Relaxed structures: F-43m CdTe(111)B on P63/mmc WS2(0001)

4 cells of CdTe(111)B on 9 of WS2(0001), with [10-1] along [11-20]; the film is strained by +2.9% and +2.9% in the plane and −2.2% along its normal. The learned potential PET-MAD placed the film on the substrate, for up to three pairs of terminations. DFT then relaxed up to 6 Å on each side of the interface, with the rest of the substrate held and the rest of the film rigid, and the same atoms of each slab alone.

The interface (24 Cd, 72 S, 24 Te and 36 W atoms), relaxed in r2SCAN+rVV10:
156
Lattice="9.5022 0 0 -4.7511 8.2292 0 0 0 60.48" pbc="T T F"
S 1.585 0.913 6.863
S 4.752 0.913 6.863
S 7.92 0.913 6.863
S 0.001 3.656 6.863
S 3.169 3.656 6.863
S 6.336 3.656 6.863
S -1.583 6.399 6.863
S 1.585 6.399 6.863
S 4.752 6.399 6.863
W -0.001 1.827 8.425
W 3.167 1.827 8.425
W 6.334 1.827 8.425
W -1.584 4.57 8.425
W 1.583 4.57 8.425
W 4.751 4.57 8.425
W -3.168 7.314 8.425
W 0 7.314 8.425
W 3.167 7.314 8.425
S 1.584 0.914 9.987
S 4.751 0.914 9.987
S 7.919 0.914 9.987
S 0 3.657 9.987
S 3.168 3.657 9.987
S 6.335 3.657 9.987
S -1.584 6.4 9.987
S 1.584 6.4 9.987
S 4.751 6.4 9.987
S 0 1.829 13.04
S 3.167 1.829 13.04
S 6.335 1.829 13.04
S -1.584 4.572 13.04
S 1.584 4.572 13.04
S 4.751 4.572 13.04
S -3.167 7.315 13.04
S 0 7.315 13.04
S 3.167 7.315 13.04
W 1.584 0.914 14.602
W 4.751 0.914 14.602
W 7.918 0.914 14.602
W 0 3.657 14.602
W 3.167 3.657 14.602
W 6.335 3.657 14.602
W -1.584 6.401 14.602
W 1.584 6.401 14.602
W 4.751 6.401 14.602
S 0 1.829 16.163
S 3.167 1.829 16.163
S 6.335 1.829 16.163
S -1.584 4.572 16.163
S 1.584 4.572 16.163
S 4.751 4.572 16.163
S -3.167 7.315 16.163
S 0 7.315 16.163
S 3.167 7.315 16.163
S 1.584 0.914 19.25
S 4.751 0.914 19.25
S 7.918 0.914 19.25
S 0 3.657 19.25
S 3.167 3.657 19.25
S 6.335 3.657 19.25
S -1.584 6.401 19.25
S 1.584 6.401 19.25
S 4.751 6.401 19.25
W 0 1.829 20.811
W 3.167 1.829 20.811
W 6.335 1.829 20.811
W -1.584 4.572 20.811
W 1.584 4.572 20.811
W 4.751 4.572 20.811
W -3.167 7.315 20.811
W 0 7.315 20.811
W 3.167 7.315 20.811
S 1.584 0.914 22.373
S 4.751 0.914 22.373
S 7.918 0.914 22.373
S 0 3.657 22.373
S 3.167 3.657 22.373
S 6.335 3.657 22.373
S -1.584 6.401 22.373
S 1.584 6.401 22.373
S 4.751 6.401 22.373
S 0.006 1.833 25.438
S 3.161 1.833 25.437
S 6.335 1.833 25.426
S -1.581 4.58 25.438
S 1.583 4.575 25.441
S 4.748 4.58 25.438
S -0.003 7.313 25.437
S 3.17 7.313 25.438
S -3.168 7.318 25.451
W 1.584 0.918 27.011
W 4.753 0.919 26.989
W 7.917 0.919 26.99
W 0 3.661 27.003
W 3.168 3.661 27.002
W 6.335 3.659 26.99
W -1.583 6.404 27.011
W 1.584 6.404 27.002
W 4.751 6.404 27.011
S -0.011 1.831 28.56
S 3.179 1.831 28.559
S 6.334 1.832 28.558
S -1.59 4.566 28.561
S 1.584 4.575 28.573
S 4.756 4.566 28.56
S -3.168 7.319 28.584
S 0.005 7.329 28.559
S 3.162 7.328 28.56
Te 1.61 1.923 31.905
Te -0.703 5.932 31.908
Te 3.936 5.938 31.904
Cd 3.427 0.16 33.026
Cd 9.301 0.16 33.037
Cd 1.616 4.601 32.989
Cd 6.365 5.242 33.035
Te 4.008 0.49 35.77
Te 8.728 0.49 35.778
Te 1.619 4.596 35.814
Te 6.37 4.575 35.775
Cd -0.738 3.238 36.615
Cd 3.972 3.236 36.615
Cd -3.135 7.339 36.631
Cd 1.613 7.318 36.614
Te -0.749 3.219 39.451
Te 4.002 3.219 39.451
Te -3.124 7.333 39.451
Te 1.627 7.333 39.451
Cd 1.626 1.845 40.299
Cd 6.378 1.845 40.299
Cd -0.749 5.96 40.299
Cd 4.002 5.96 40.299
Te 1.627 1.847 43.135
Te 6.378 1.847 43.135
Te -0.749 5.961 43.135
Te 4.002 5.961 43.135
Cd 4.002 0.474 43.983
Cd 8.753 0.474 43.983
Cd 1.626 4.588 43.983
Cd 6.378 4.588 43.983
Te 4.002 0.475 46.819
Te 8.753 0.475 46.819
Te 1.627 4.59 46.819
Te 6.378 4.59 46.819
Cd -0.749 3.217 47.667
Cd 4.002 3.217 47.667
Cd -3.125 7.332 47.667
Cd 1.626 7.332 47.667
Te 1.916 7.164 50.359
Te 4.047 3.043 50.527
Te -2.942 7.365 50.524
Cd 4.286 5.802 50.572
Cd 1.425 1.946 50.799
Te -0.982 3.345 50.765
Cd 6.251 1.432 51.725
Cd -0.437 6.234 51.734
Te 4.782 0.007 53.645

The strained slab of F-43m CdTe(111)B alone (24 Cd and 24 Te atoms), relaxed in r2SCAN+rVV10:
48
Lattice="9.5022 0 0 -4.7511 8.2292 0 0 0 35.84" pbc="T T F"
Te 1.614 1.931 7.036
Te -0.7 5.946 7.036
Te 3.937 5.95 7.035
Cd 1.617 4.611 8.144
Cd 3.413 0.16 8.187
Cd 9.318 0.163 8.191
Cd 6.368 5.274 8.189
Te 4.004 0.494 10.932
Te 8.729 0.494 10.935
Te 6.369 4.583 10.929
Te 1.617 4.601 10.972
Cd -0.742 3.241 11.778
Cd 3.972 3.241 11.778
Cd -3.138 7.343 11.798
Cd 1.612 7.323 11.777
Te -0.75 3.217 14.616
Te 4.001 3.217 14.616
Te -3.126 7.331 14.616
Te 1.626 7.331 14.616
Cd 1.625 1.844 15.464
Cd 6.376 1.844 15.464
Cd -0.75 5.958 15.464
Cd 4.001 5.958 15.464
Te 1.626 1.845 18.3
Te 6.377 1.845 18.3
Te -0.75 5.96 18.3
Te 4.001 5.96 18.3
Cd 4.001 0.472 19.148
Cd 8.752 0.472 19.148
Cd 1.625 4.587 19.148
Cd 6.376 4.587 19.148
Te 4.001 0.474 21.984
Te 8.752 0.474 21.984
Te 1.626 4.588 21.984
Te 6.377 4.588 21.984
Cd -0.75 3.215 22.832
Cd 4.001 3.215 22.832
Cd -3.126 7.33 22.832
Cd 1.625 7.33 22.832
Te 1.914 7.162 25.525
Te 4.046 3.042 25.692
Cd 4.285 5.8 25.737
Te -2.943 7.363 25.69
Te -0.983 3.344 25.93
Cd 1.423 1.945 25.964
Cd 6.25 1.43 26.891
Cd -0.438 6.232 26.899
Te 4.781 0.005 28.81
